Relaxed structures from a DFT study of an O vacancy near the interface of amorphous SiO2 on amorphous InGaZnO4 (model 2)

They can include metastable forms and reference structures, such as a clean host or a free molecule. Learned potentials proposed many of the starting structures, and made any amorphous part.

A periodic cell (Ga20In20O149Si35Zn20), relaxed in r2SCAN:
244
Lattice="11 0 0 0 11 0 0 0 26.7144" pbc="T T T"
In 10.953 9.003 0.029
O 3.454 8.982 0.082
O 6.99 1.462 0.159
In 8.6 5.896 0.221
Zn 9.033 1.16 0.278
O 7.391 3.987 0.439
O 6.722 6.8 0.691
O 6.825 9.409 0.679
Zn 5.886 0.091 0.837
Zn 10.804 3.413 0.857
O 9.725 10.496 0.979
Ga 2.528 10.476 1.051
Zn 2.611 7.51 1.211
O 9.645 7.725 1.212
O 3.927 6.223 1.685
O 4.242 10.978 1.709
Zn 2.443 2.478 1.842
O 1.399 9.147 1.769
O 9.513 2.329 1.877
O 1.64 0.793 2.151
O 1.097 3.991 2.207
O 9.093 5.309 2.225
In 8.411 9.215 2.225
Zn 10.571 0.662 2.487
Zn 10.653 6.597 2.457
In 7.907 3.446 2.608
In 5.705 6.608 2.573
O 3.676 3.351 2.935
O 1.464 6.826 2.936
In 2.819 5.211 3.2
O 6.635 2 3.381
O 7.444 7.622 3.422
Ga 4.572 10.25 3.411
O 8.955 10.757 3.537
Ga 1.638 8.579 3.622
O 6.74 5.046 3.665
O 3.533 8.749 3.68
O 6.386 10.172 3.669
Ga 8.462 5.967 3.932
In 0.072 3.573 3.96
Zn 4.861 2.382 4.06
Zn 1.928 0.776 4.284
O 0.177 1.577 4.276
Ga 7.387 0.644 4.406
O 4.426 6.234 4.416
O 3.875 0.606 4.456
O 9.14 4.056 4.482
O 10.032 6.77 4.488
O 0.919 9.983 4.613
O 1.57 4.641 5.133
Zn 6.885 8.668 5.088
Zn 10.076 0.042 5.176
Ga 5.715 5.13 5.351
Ga 3.722 7.697 5.449
O 1.803 7.76 5.544
O 4.576 3.616 5.637
O 8.635 1.309 5.656
O 5.041 8.997 5.933
O 6.673 6.716 6.107
O 8.303 9.546 6.093
O 6.169 0.945 6.216
Ga 2.78 3.597 6.174
In 0.243 6.333 6.161
O 2.381 1.771 6.293
O 7.028 4.212 6.434
In 4.297 0.061 6.5
In 9.011 3.212 6.462
Ga 1.101 9.447 6.464
O 0 10.935 6.94
O 3.997 6.655 7.033
O 9.552 5.286 7.166
Zn 7.834 0.36 7.287
Zn 6.122 2.669 7.268
Ga 7.732 5.777 7.338
O 2.705 9.858 7.256
Ga 0.896 1.453 7.421
O 10.9 2.995 7.409
O 10.868 8.295 7.446
Zn 5.586 7.747 7.474
Ga 9.045 8.817 7.576
O 2.807 4.097 7.93
O 8.024 2.24 8.15
O 1.076 6.082 8.203
Ga 2.982 5.944 8.37
O 8.193 7.389 8.364
O 4.425 0.607 8.583
Zn 0.008 4.481 8.677
O 8.37 10.109 8.78
Zn 3.337 2.479 8.885
O 5.4 3.049 9.016
O 5.426 8.732 9.041
O 1.664 1.409 9.099
O 7.186 5.229 9.083
Ga 0.662 7.8 9.239
In 3.548 9.702 9.173
O 2.578 7.74 9.556
Ga 8.595 2.68 9.825
O 4.161 5.741 9.826
Ga 8.713 6.154 9.823
Ga 5.646 4.633 9.928
O 0.494 9.556 10.04
Zn 9.829 10.56 10.016
O 9.961 1.492 10.17
O 9.491 4.362 10.159
O 10.326 7.05 10.244
In 7.036 8.934 10.296
In 5.277 1.324 10.43
Ga 0.691 1.98 10.528
O 1.047 3.798 10.841
O 3.684 2.615 10.863
O 7.35 2.136 11.114
Ga 3.69 7.074 11.14
O 3.49 10.578 11.062
O 7.879 7.109 11.184
O 6.092 10.605 11.32
O 8.73 9.729 11.524
Ga 2.746 3.905 11.667
In 1.565 10.104 11.742
O 5.895 4.729 11.761
Zn 10.584 4.662 11.915
O 5.296 7.855 11.869
O 0.908 1.089 12.109
O 2.978 5.678 12.25
In 9.66 7.936 12.247
O 2.701 8.258 12.294
In 7.631 0.383 12.448
Zn 6.915 3.377 12.675
In 6.684 6.405 12.773
In 4.397 9.638 12.763
O 10.777 6.288 12.861
Zn 1.461 7.036 13.184
O 0.298 9.058 13.307
O 2.612 3.407 13.442
O 6.183 1.828 13.498
O 8.08 4.718 13.529
O 10.341 3.433 13.599
O 8.158 7.585 13.83
O 2.436 10.493 13.807
O 8.967 0.708 13.878
In 0.973 2.09 13.901
O 5.596 10.471 14.205
In 3.47 5.077 14.275
O 5.286 6.216 14.423
Si 1.133 9.852 14.489
Si 9.179 4.076 14.564
Si 5.615 0.987 14.772
O 0.167 0.069 15.012
O 2.173 6.496 15.106
Si 9.525 10.975 15.169
O 4.164 1.538 15.263
Si 8.161 8.104 15.36
O 8.987 9.479 15.37
O 8.31 3.027 15.454
O 4.022 8.247 15.597
O 1.651 2.482 15.75
O 9.874 5.008 15.715
Si 5.296 7.25 15.707
O 6.594 8.169 15.799
O 1.429 8.912 15.765
O 6.603 1.145 16.064
Si 2.526 7.773 16.062
Si 3.176 2.427 16.161
O 3.897 3.997 16.18
O 9.192 0.783 16.521
Si 7.987 1.856 16.515
O 8.826 7.198 16.501
Si 9.436 5.819 17.046
O 5.08 6.253 16.97
Si 4.67 4.768 17.446
O 2.589 7.55 17.649
O 3.178 1.985 17.704
O 5.966 3.95 17.862
O 8.341 5.038 17.95
O 7.963 2.415 18.031
O 10.651 6.192 18.049
O 0.768 0.783 18.381
Si 7.435 3.845 18.542
O 3.669 4.826 18.689
Si 2.02 1.778 18.805
Si 2.585 7.941 19.219
O 9.859 9.767 19.164
O 1.375 3.164 19.321
Si 10.85 0.035 19.505
O 3.031 9.462 19.525
Si 10.871 6.578 19.613
O 1.102 7.61 19.75
O 2.882 1.087 19.994
O 3.608 7.031 20.056
O 7.37 3.899 20.154
Si 3.8 5.444 20.191
O 9.9 1.104 20.294
O 9.617 7.397 20.26
O 0.155 5.203 20.423
Si 9.23 8.957 20.477
O 0.937 10.497 20.595
Si 2.537 10.618 20.56
Si 1.234 4.024 20.685
O 5.26 5.267 20.798
O 7.632 9.034 20.825
O 2.658 4.715 21.064
Si 6.489 4.435 21.413
Si 9.36 0.506 21.709
O 9.769 9.899 21.732
O 7.739 0.486 21.816
O 0.85 3.014 21.883
O 3.114 10.553 22.045
Si 7.178 9.967 22.111
O 5.837 3.199 22.23
O 5.578 9.895 22.184
O 7.326 5.39 22.4
O 10.03 1.326 22.902
Si 8.852 5.848 22.854
O 8.888 7.484 23.022
Si 4.393 10.611 23.009
Si 0.236 2.349 23.209
O 4.916 1.073 23.456
Si 5.324 2.62 23.631
O 7.731 9.635 23.616
O 1.338 1.551 24.102
O 10.617 3.482 24.148
O 3.979 3.356 24.219
Si 8.799 8.563 24.231
O 0.79 5.815 24.346
O 3.946 9.856 24.352
O 8.981 5.484 24.55
O 6.503 2.876 24.736
O 3.034 7.342 24.681
Si 10.504 4.921 24.806
O 10.169 9.101 24.837
Si 3.912 8.568 25.311
Si 1.956 6.327 25.363
O 5.45 8.066 25.414
O 8.018 7.861 25.529
Si 1.239 1.357 25.716
Si 3.516 3.557 25.758
O 2.772 4.985 25.899
O 1.572 10.849 26.187
O 10.832 1.859 26.319
O 2.439 2.407 26.328
Si 6.439 2.944 26.365
O 10.436 4.886 26.433
Si 6.681 8.1 26.425
O 1.24 7.147 26.558
O 4.843 3.262 26.682

A periodic cell (Ga20In20O149Si35Zn20, charge +2), relaxed in r2SCAN:
244
Lattice="11 0 0 0 11 0 0 0 26.7144" pbc="T T T"
O 6.997 1.566 0.232
In 0.015 9.091 0.159
O 3.497 9.051 0.159
Zn 9.043 1.217 0.294
In 8.574 6.028 0.365
O 7.347 4.113 0.487
Zn 10.676 3.614 0.583
O 6.898 9.507 0.666
O 6.664 6.885 0.753
Zn 5.931 0.182 0.938
O 9.734 10.578 1.029
Ga 2.566 10.548 1.132
Zn 2.631 7.551 1.246
O 9.647 7.808 1.279
Zn 2.325 2.589 1.745
O 3.934 6.241 1.69
O 4.276 0.036 1.766
O 9.534 2.478 1.798
O 1.435 9.201 1.823
O 0.991 4.102 1.963
O 1.65 0.869 2.168
O 9.172 5.34 2.227
In 8.394 9.307 2.299
Zn 10.576 0.757 2.49
Zn 10.66 6.704 2.546
In 7.887 3.468 2.629
In 5.676 6.665 2.636
O 1.485 6.879 2.945
O 3.531 3.357 2.95
In 2.818 5.262 3.219
O 6.601 2.028 3.378
O 7.455 7.652 3.43
Ga 4.597 10.272 3.455
O 8.949 10.863 3.553
O 6.745 5.081 3.651
Ga 1.669 8.623 3.673
O 3.566 8.761 3.679
O 6.42 10.201 3.654
In 0.027 3.642 3.763
Zn 4.803 2.414 4.015
Ga 8.458 5.989 3.964
O 0.162 1.672 4.23
Zn 1.93 0.867 4.309
O 4.427 6.262 4.425
O 3.89 0.628 4.48
Ga 7.36 0.705 4.465
O 9.133 4.096 4.453
O 10.022 6.813 4.501
O 0.941 10.043 4.628
O 1.521 4.657 5.053
Zn 6.909 8.693 5.114
Zn 10.092 0.109 5.172
Ga 5.705 5.136 5.363
Ga 3.729 7.727 5.474
O 1.808 7.784 5.542
O 4.535 3.651 5.581
O 8.657 1.373 5.666
O 5.064 9.02 5.925
Ga 2.737 3.623 6.125
O 6.685 6.73 6.084
O 8.336 9.575 6.08
O 6.206 0.947 6.202
O 2.34 1.801 6.244
In 0.236 6.346 6.175
O 7.02 4.221 6.418
In 4.324 0.071 6.508
In 9.057 3.265 6.462
Ga 1.096 9.488 6.477
O 10.992 10.974 6.938
O 4.019 6.665 7.026
O 9.54 5.32 7.125
O 2.721 9.861 7.237
Zn 7.897 0.395 7.303
Zn 6.173 2.667 7.282
Ga 7.728 5.79 7.331
Ga 0.893 1.489 7.418
O 10.914 3.039 7.448
O 10.876 8.313 7.438
Zn 5.61 7.755 7.474
Ga 9.05 8.829 7.572
O 2.795 4.114 7.884
O 8.047 2.271 8.142
O 1.079 6.09 8.192
Ga 2.989 5.956 8.356
O 8.185 7.406 8.359
O 4.434 0.612 8.566
Zn 0.105 4.463 8.769
O 8.385 10.12 8.774
Zn 3.353 2.507 8.857
O 5.399 3.048 9
O 5.431 8.745 9.027
O 1.692 1.415 9.074
O 7.186 5.235 9.069
Ga 0.668 7.806 9.235
In 3.547 9.705 9.162
O 2.586 7.736 9.535
Ga 8.607 2.687 9.826
O 4.158 5.725 9.812
Ga 8.717 6.153 9.815
Ga 5.652 4.628 9.919
O 0.515 9.562 10.023
Zn 9.841 10.551 10.018
O 9.968 1.487 10.156
O 9.49 4.37 10.163
O 10.33 7.051 10.234
In 7.043 8.919 10.284
In 5.268 1.318 10.427
Ga 0.705 1.956 10.503
O 3.678 2.617 10.841
O 1.035 3.796 10.786
O 3.492 10.582 11.046
O 7.352 2.136 11.099
Ga 3.688 7.056 11.123
O 7.878 7.094 11.181
O 6.1 10.597 11.298
O 8.739 9.71 11.513
Ga 2.731 3.896 11.645
In 1.573 10.084 11.741
O 5.888 4.711 11.753
O 5.298 7.834 11.839
Zn 10.571 4.654 11.909
O 0.909 1.071 12.084
O 2.961 5.664 12.231
In 9.647 7.914 12.251
O 2.708 8.242 12.272
In 7.65 0.378 12.411
Zn 6.898 3.357 12.675
In 4.413 9.62 12.719
In 6.662 6.388 12.765
O 10.768 6.271 12.862
Zn 1.45 7.037 13.166
O 0.309 9.012 13.309
O 2.554 3.395 13.417
O 6.178 1.778 13.466
O 8.047 4.714 13.545
O 10.326 3.453 13.602
O 8.997 0.707 13.837
O 8.135 7.546 13.832
O 2.445 10.45 13.796
In 0.918 2.07 13.868
O 5.6 10.406 14.189
In 3.423 5.055 14.255
O 5.228 6.21 14.412
Si 1.145 9.816 14.486
Si 9.153 4.069 14.566
Si 5.606 0.928 14.733
O 0.168 0.029 14.99
O 2.149 6.476 15.119
Si 9.529 10.945 15.123
O 4.146 1.475 15.199
O 8.941 9.469 15.319
O 8.289 2.984 15.412
Si 8.138 8.084 15.35
O 1.604 2.404 15.722
Si 5.274 7.184 15.737
O 4.008 8.192 15.746
O 9.819 4.977 15.775
O 6.584 8.087 15.834
O 1.428 8.899 15.784
O 6.59 1.093 16.029
Si 3.135 2.326 16.1
O 3.835 3.905 16.14
Si 2.486 7.731 16.103
O 9.194 0.739 16.485
Si 7.981 1.798 16.453
O 8.868 7.234 16.511
O 5.09 6.128 16.965
Si 9.3 5.802 17.062
Si 4.606 4.657 17.4
O 3.127 1.804 17.627
O 2.428 7.476 17.703
O 8.099 5.047 17.842
O 5.835 3.764 17.879
O 7.973 2.371 17.967
O 10.374 6.123 18.267
O 0.732 0.551 18.449
Si 7.345 3.756 18.449
O 3.569 4.764 18.616
Si 1.994 1.599 18.742
O 1.341 3.008 19.224
Si 2.479 7.846 19.269
O 9.933 9.476 19.456
O 2.944 9.346 19.617
Si 10.865 10.866 19.642
Si 10.861 6.375 19.759
O 0.988 7.497 19.855
O 2.88 0.981 19.953
O 7.382 3.789 20.068
Si 3.758 5.332 20.12
O 3.48 6.907 20.095
O 9.858 0.932 20.355
O 0.169 4.989 20.511
Si 1.292 3.791 20.631
O 5.257 5.207 20.644
Si 2.552 10.559 20.629
Si 9.3 8.884 20.836
O 0.952 10.448 20.774
O 9.661 7.125 20.856
O 2.693 4.511 21.014
O 7.706 8.895 21.13
Si 6.554 4.504 21.248
Si 9.373 0.51 21.849
O 0.962 2.721 21.78
O 7.515 5.701 21.825
O 7.755 0.434 21.949
O 9.82 9.898 22.012
O 3.18 10.576 22.09
Si 8.912 6.295 22.285
O 5.594 9.866 22.33
Si 7.18 9.948 22.317
O 6.056 3.458 22.356
O 9.994 1.475 22.965
O 9.741 5.161 23.032
Si 4.432 10.715 23.075
Si 0.405 2.246 23.208
O 8.967 7.552 23.23
O 5.023 1.202 23.327
Si 5.414 2.738 23.643
O 7.711 9.651 23.832
O 1.369 1.286 24.082
O 4.029 3.421 24.19
O 0.283 3.534 24.156
O 0.877 6.068 24.25
Si 10.678 4.993 24.366
Si 8.817 8.63 24.437
O 3.986 10.07 24.48
O 3.083 7.5 24.723
O 6.545 2.945 24.798
O 10.169 9.192 24.998
Si 2.007 6.453 25.357
O 5.496 8.207 25.417
Si 3.952 8.719 25.372
O 8.034 7.763 25.618
Si 1.238 1.344 25.712
Si 3.509 3.618 25.717
O 9.963 4.997 25.843
O 2.764 5.053 25.824
O 10.818 1.926 26.232
O 2.427 2.45 26.244
O 1.549 10.871 26.29
Si 6.425 3.033 26.424
Si 6.674 8.171 26.485
O 1.25 7.176 26.587
O 4.814 3.332 26.678

A periodic cell (Ga20In20O149Si35Zn20, charge +1, net moment 1 μB), relaxed in r2SCAN:
244
Lattice="11 0 0 0 11 0 0 0 26.7144" pbc="T T T"
O 3.405 9.005 0.082
In 10.929 9.042 0.072
O 6.953 1.533 0.203
Zn 9.01 1.214 0.304
In 8.571 5.94 0.352
O 7.362 4.051 0.487
O 6.696 6.836 0.708
O 6.783 9.449 0.686
Zn 5.86 0.146 0.851
Zn 10.777 3.472 0.881
O 9.68 10.534 0.987
Ga 2.5 10.505 1.062
Zn 2.582 7.526 1.214
O 9.607 7.761 1.258
O 3.905 6.241 1.686
O 4.217 10.996 1.715
O 1.371 9.175 1.784
O 9.495 2.368 1.899
Zn 2.424 2.498 1.857
O 1.615 0.817 2.167
O 1.074 4.018 2.22
O 9.104 5.324 2.29
In 8.351 9.265 2.252
Zn 10.548 0.687 2.512
Zn 10.623 6.662 2.534
In 5.674 6.614 2.598
In 7.891 3.455 2.666
O 3.657 3.374 2.944
O 1.451 6.853 2.943
In 2.796 5.231 3.212
O 6.611 2.01 3.405
O 7.417 7.632 3.426
Ga 4.564 10.262 3.412
Ga 1.639 8.601 3.638
O 8.938 10.786 3.554
O 6.725 5.058 3.681
O 3.532 8.756 3.676
O 6.383 10.186 3.657
In 0.052 3.587 3.975
Ga 8.433 5.983 3.989
Zn 4.833 2.396 4.073
Zn 1.915 0.797 4.313
O 0.158 1.593 4.287
O 4.413 6.242 4.417
O 3.869 0.612 4.464
Ga 7.361 0.665 4.451
O 9.126 4.07 4.515
O 10.004 6.796 4.526
O 0.914 9.998 4.625
O 1.549 4.655 5.138
Zn 6.88 8.681 5.099
Zn 10.06 0.046 5.195
Ga 5.689 5.135 5.377
Ga 3.713 7.704 5.46
O 1.797 7.763 5.548
O 4.548 3.628 5.641
O 8.636 1.329 5.676
O 5.041 8.997 5.93
O 6.683 6.717 6.093
O 8.309 9.55 6.089
O 6.177 0.938 6.209
Ga 2.755 3.607 6.186
In 0.225 6.341 6.195
O 2.357 1.781 6.277
O 7.008 4.212 6.442
In 4.301 0.057 6.502
In 9.016 3.227 6.501
Ga 1.093 9.453 6.474
O 10.993 10.939 6.948
O 4.013 6.636 7.02
O 9.54 5.295 7.168
O 2.708 9.851 7.247
Zn 7.852 0.369 7.311
Zn 6.131 2.661 7.285
Ga 7.724 5.777 7.346
Ga 0.889 1.457 7.428
O 10.909 3.01 7.431
O 10.861 8.293 7.444
Zn 5.593 7.742 7.473
Ga 9.035 8.814 7.581
O 2.792 4.101 7.941
O 8.021 2.242 8.164
O 1.079 6.079 8.205
Ga 2.99 5.954 8.374
O 8.177 7.39 8.37
O 4.433 0.603 8.571
Zn 0.086 4.45 8.751
O 8.371 10.106 8.78
Zn 3.344 2.481 8.888
O 5.395 3.04 9.021
O 5.427 8.729 9.032
O 1.678 1.399 9.091
O 7.195 5.213 9.084
Ga 0.666 7.795 9.241
In 3.55 9.698 9.168
O 2.586 7.728 9.535
Ga 8.602 2.669 9.843
O 4.182 5.741 9.815
Ga 8.723 6.136 9.823
Ga 5.657 4.62 9.935
O 0.503 9.552 10.027
Zn 9.825 10.542 10.027
O 9.971 1.476 10.156
O 9.496 4.349 10.171
O 10.328 7.043 10.235
In 7.029 8.899 10.306
In 5.272 1.311 10.438
Ga 0.701 1.959 10.523
O 1.048 3.793 10.8
O 3.679 2.602 10.865
O 3.494 10.576 11.048
O 7.352 2.117 11.116
Ga 3.709 7.059 11.134
O 7.886 7.079 11.188
O 6.09 10.587 11.306
O 8.727 9.7 11.52
Ga 2.741 3.895 11.662
In 1.572 10.092 11.732
O 5.903 4.707 11.765
Zn 10.582 4.638 11.925
O 5.316 7.841 11.857
O 0.916 1.077 12.102
O 2.987 5.665 12.236
In 9.661 7.912 12.254
O 2.715 8.245 12.267
In 7.619 0.355 12.448
Zn 6.924 3.356 12.685
In 4.399 9.62 12.749
In 6.691 6.379 12.782
O 10.79 6.27 12.85
Zn 1.468 7.034 13.175
O 0.323 9.03 13.295
O 2.587 3.406 13.434
O 6.181 1.803 13.485
O 8.086 4.691 13.548
O 10.351 3.416 13.59
O 8.171 7.536 13.836
O 2.458 10.471 13.789
O 8.97 0.639 13.866
In 0.97 2.065 13.901
O 5.589 10.449 14.189
In 3.459 5.07 14.269
O 5.283 6.204 14.422
Si 1.156 9.832 14.476
Si 9.193 4.044 14.572
Si 5.613 0.962 14.761
O 0.185 0.049 14.979
O 2.174 6.501 15.092
Si 9.548 10.909 15.148
O 4.178 1.546 15.262
O 8.346 2.959 15.432
Si 8.18 8.05 15.369
O 9.049 9.4 15.36
O 4.032 8.243 15.597
O 1.647 2.446 15.749
O 9.888 4.962 15.739
Si 5.302 7.242 15.706
O 6.61 8.149 15.794
O 1.444 8.912 15.764
O 6.621 1.084 16.036
Si 2.535 7.768 16.059
Si 3.172 2.417 16.157
O 3.843 4.009 16.182
O 9.209 0.701 16.504
Si 8.012 1.778 16.477
O 8.811 7.134 16.524
O 5.066 6.252 16.972
Si 9.455 5.773 17.075
Si 4.715 4.74 17.405
O 6.047 3.897 17.604
O 2.584 7.537 17.646
O 3.186 1.981 17.702
O 7.997 2.328 17.994
O 8.392 4.966 17.996
O 10.656 6.174 18.091
O 0.765 0.809 18.39
Si 7.43 3.756 18.439
Si 2.029 1.792 18.805
O 3.871 4.733 18.761
Si 2.611 7.926 19.216
O 9.854 9.782 19.185
O 1.41 3.198 19.314
Si 10.857 0.045 19.509
O 3.045 9.449 19.537
Si 10.885 6.572 19.652
O 1.147 7.567 19.78
O 2.881 1.089 19.993
O 7.181 3.732 20.026
O 3.679 7.02 20.005
Si 3.885 5.447 20.221
O 9.921 1.114 20.316
O 9.651 7.412 20.306
O 0.148 5.204 20.497
Si 9.246 8.966 20.499
O 0.945 10.485 20.588
Si 2.544 10.617 20.555
Si 1.27 4.044 20.688
O 7.646 9.036 20.867
O 5.311 5.334 20.95
O 2.692 4.747 21.055
Si 6.516 4.346 21.349
Si 9.384 0.514 21.728
O 7.76 0.509 21.83
O 9.78 9.902 21.766
O 0.897 3.017 21.878
O 3.121 10.575 22.045
O 7.698 5.153 22.123
Si 7.185 10 22.123
O 5.588 9.928 22.208
O 5.859 3.202 22.275
O 10.055 1.339 22.919
Si 4.388 10.635 23.022
O 8.837 7.443 23.122
Si 0.236 2.397 23.2
Si 7.913 6.124 23.397
O 4.909 1.091 23.502
O 7.734 9.673 23.64
Si 5.309 2.64 23.669
O 10.552 3.582 24.037
O 1.328 1.65 24.141
O 3.959 3.381 24.236
Si 8.803 8.627 24.271
O 0.643 5.914 24.361
O 3.93 9.868 24.356
O 8.831 5.402 24.567
O 2.967 7.372 24.687
O 6.48 2.935 24.777
Si 10.397 4.959 24.801
O 10.182 9.132 24.858
Si 3.87 8.584 25.315
Si 1.863 6.373 25.354
O 5.412 8.074 25.434
O 8.012 7.909 25.57
Si 1.21 1.417 25.745
Si 3.474 3.606 25.765
O 2.664 5.006 25.855
O 1.525 10.904 26.211
O 10.796 1.944 26.317
O 2.424 2.444 26.368
Si 6.402 3.016 26.407
O 10.326 4.918 26.425
Si 6.646 8.137 26.442
O 1.183 7.175 26.581
O 4.806 3.358 26.701

A periodic cell (Ga20In20O149Si35Zn20, charge +2), relaxed in HSE06:
244
Lattice="11 0 0 0 11 0 0 0 26.7144" pbc="T T T"
In 0.025 9.115 0.142
O 3.503 9.087 0.123
O 6.982 1.582 0.199
Zn 9.043 1.227 0.256
In 8.578 6.053 0.344
O 7.346 4.128 0.478
Zn 10.663 3.63 0.586
O 6.684 6.906 0.734
O 6.91 9.517 0.658
Zn 5.919 0.182 0.882
O 9.746 10.594 1.004
Ga 2.569 10.587 1.117
Zn 2.657 7.59 1.223
O 9.666 7.831 1.26
Zn 2.318 2.642 1.74
O 3.964 6.294 1.706
O 4.284 0.044 1.754
O 9.505 2.482 1.757
O 1.449 9.234 1.802
O 0.965 4.129 1.972
O 1.667 0.908 2.154
O 9.172 5.368 2.196
In 8.423 9.325 2.273
Zn 10.577 0.8 2.464
Zn 10.69 6.715 2.514
In 7.904 3.491 2.615
In 5.712 6.689 2.627
O 1.513 6.917 2.932
O 3.519 3.409 2.955
In 2.855 5.32 3.227
O 6.616 2.078 3.388
O 7.475 7.683 3.411
Ga 4.602 10.318 3.454
O 8.952 10.874 3.529
O 6.772 5.118 3.643
Ga 1.69 8.661 3.659
O 3.576 8.809 3.688
O 6.419 10.236 3.667
In 0.07 3.681 3.797
Ga 8.485 6.013 3.928
Zn 4.806 2.457 4.009
O 0.165 1.707 4.199
Zn 1.935 0.899 4.306
Ga 7.367 0.731 4.444
O 9.158 4.118 4.42
O 4.456 6.31 4.419
O 3.902 0.664 4.492
O 10.049 6.819 4.474
O 0.956 10.072 4.617
O 1.544 4.708 5.047
Zn 6.921 8.728 5.105
Zn 10.102 0.142 5.152
Ga 5.733 5.177 5.351
O 1.82 7.829 5.529
Ga 3.743 7.768 5.471
O 8.656 1.393 5.643
O 4.553 3.711 5.564
O 5.078 9.051 5.931
Ga 2.762 3.677 6.12
O 6.69 6.752 6.091
O 8.348 9.602 6.081
O 6.212 0.982 6.212
O 2.334 1.869 6.223
In 0.257 6.411 6.154
In 9.044 3.282 6.422
O 7.046 4.25 6.407
In 4.353 0.091 6.513
Ga 1.119 9.538 6.469
O 0.023 0.024 6.913
O 4.004 6.721 7.029
O 9.56 5.349 7.093
O 2.741 9.903 7.24
Zn 7.904 0.42 7.29
Zn 6.192 2.705 7.288
Ga 7.748 5.817 7.324
Ga 0.902 1.547 7.403
O 10.892 3.071 7.396
O 10.893 8.366 7.429
Zn 5.607 7.779 7.479
Ga 9.065 8.861 7.568
O 2.822 4.169 7.872
O 8.064 2.304 8.132
O 1.072 6.134 8.168
O 8.213 7.426 8.332
Ga 2.982 6.004 8.359
O 4.436 0.643 8.57
Zn 10.978 4.555 8.654
O 8.395 10.142 8.77
Zn 3.347 2.571 8.874
O 5.41 3.092 9.002
O 5.446 8.783 9.031
O 1.678 1.501 9.066
O 7.178 5.292 9.058
Ga 0.663 7.849 9.235
In 3.566 9.73 9.163
O 2.576 7.769 9.531
Ga 8.614 2.719 9.819
O 4.157 5.773 9.812
Ga 8.697 6.211 9.818
Ga 5.65 4.677 9.915
O 0.509 9.597 10.036
Zn 9.838 10.591 10.026
O 9.488 4.416 10.13
O 9.971 1.527 10.162
O 10.313 7.103 10.222
In 7.043 8.986 10.285
In 5.28 1.367 10.406
Ga 0.703 2 10.515
O 3.711 2.666 10.851
O 1.043 3.806 10.869
O 3.478 10.582 11.042
O 7.361 2.175 11.095
Ga 3.674 7.08 11.138
O 7.859 7.157 11.176
O 6.099 10.655 11.28
O 8.723 9.753 11.516
Ga 2.738 3.908 11.684
O 5.921 4.764 11.741
In 1.566 10.111 11.745
Zn 10.579 4.691 11.907
O 5.274 7.869 11.86
O 0.918 1.099 12.091
O 2.975 5.681 12.249
In 9.629 7.959 12.248
O 2.687 8.264 12.27
In 7.635 0.422 12.411
Zn 6.897 3.397 12.678
In 4.389 9.647 12.716
O 10.748 6.322 12.836
In 6.649 6.438 12.764
Zn 1.43 7.074 13.182
O 0.3 9.042 13.31
O 6.184 1.81 13.468
O 2.584 3.423 13.456
O 10.325 3.475 13.609
O 8.043 4.731 13.576
O 8.119 7.578 13.829
O 2.432 10.468 13.792
O 8.957 0.689 13.858
In 0.927 2.114 13.864
O 5.572 10.445 14.167
In 3.422 5.099 14.273
O 5.226 6.24 14.421
Si 1.132 9.845 14.484
Si 9.154 4.081 14.578
Si 5.602 0.958 14.725
O 0.152 0.05 14.987
O 2.147 6.514 15.12
Si 9.519 10.945 15.136
O 4.153 1.516 15.2
O 8.963 9.459 15.342
O 8.311 2.988 15.43
Si 8.13 8.095 15.354
O 1.607 2.411 15.719
Si 5.273 7.212 15.745
O 9.83 4.986 15.782
O 6.578 8.119 15.835
O 4.007 8.216 15.755
O 1.429 8.93 15.78
O 6.588 1.106 16.018
Si 3.135 2.358 16.097
O 3.823 3.94 16.149
Si 2.484 7.767 16.104
O 9.178 0.731 16.499
Si 7.978 1.798 16.456
O 8.836 7.221 16.506
O 5.091 6.153 16.967
Si 9.303 5.807 17.065
Si 4.612 4.682 17.4
O 3.131 1.834 17.622
O 2.423 7.507 17.7
O 5.846 3.789 17.853
O 8.128 5.036 17.857
O 7.955 2.365 17.972
O 10.376 6.16 18.259
O 0.746 0.58 18.447
Si 7.345 3.758 18.445
O 3.595 4.789 18.629
Si 2.005 1.626 18.739
O 1.356 3.033 19.226
Si 2.484 7.873 19.263
O 9.95 9.506 19.445
O 2.951 9.371 19.607
Si 10.88 10.892 19.634
Si 10.867 6.405 19.747
O 0.997 7.519 19.849
O 2.894 1.003 19.942
O 7.359 3.8 20.06
Si 3.767 5.367 20.127
O 3.488 6.939 20.087
O 9.873 0.957 20.34
O 0.172 5.018 20.491
Si 1.298 3.827 20.624
Si 2.564 10.584 20.615
O 5.257 5.248 20.67
O 9.669 7.158 20.842
Si 9.312 8.914 20.818
O 0.966 10.475 20.765
O 2.691 4.554 21.011
O 7.719 8.93 21.105
Si 6.557 4.53 21.243
Si 9.385 0.538 21.829
O 0.962 2.768 21.778
O 7.533 5.72 21.802
O 7.771 0.465 21.925
O 9.828 9.928 21.992
O 3.2 10.601 22.071
Si 8.918 6.332 22.264
O 5.616 9.901 22.306
Si 7.2 9.98 22.293
O 6.07 3.485 22.35
O 10.003 1.499 22.946
O 9.751 5.213 23.024
Si 4.453 10.742 23.051
Si 0.402 2.283 23.198
O 8.956 7.591 23.202
O 5.035 1.229 23.313
Si 5.424 2.763 23.63
O 7.728 9.69 23.811
O 1.373 1.332 24.069
O 0.256 3.562 24.147
O 4.04 3.444 24.171
O 0.892 6.084 24.241
Si 10.678 5.028 24.357
Si 8.823 8.659 24.415
O 4.014 10.089 24.451
O 3.097 7.528 24.691
O 6.551 2.974 24.784
O 10.176 9.2 24.988
Si 2.026 6.483 25.333
Si 3.962 8.744 25.345
O 5.503 8.227 25.41
O 8.038 7.793 25.594
Si 1.25 1.388 25.698
Si 3.522 3.651 25.694
O 9.963 5.041 25.829
O 2.796 5.092 25.799
O 10.83 1.956 26.22
O 2.432 2.499 26.226
O 1.568 10.919 26.273
Si 6.428 3.055 26.408
Si 6.686 8.19 26.468
O 1.279 7.208 26.563
O 4.82 3.361 26.657
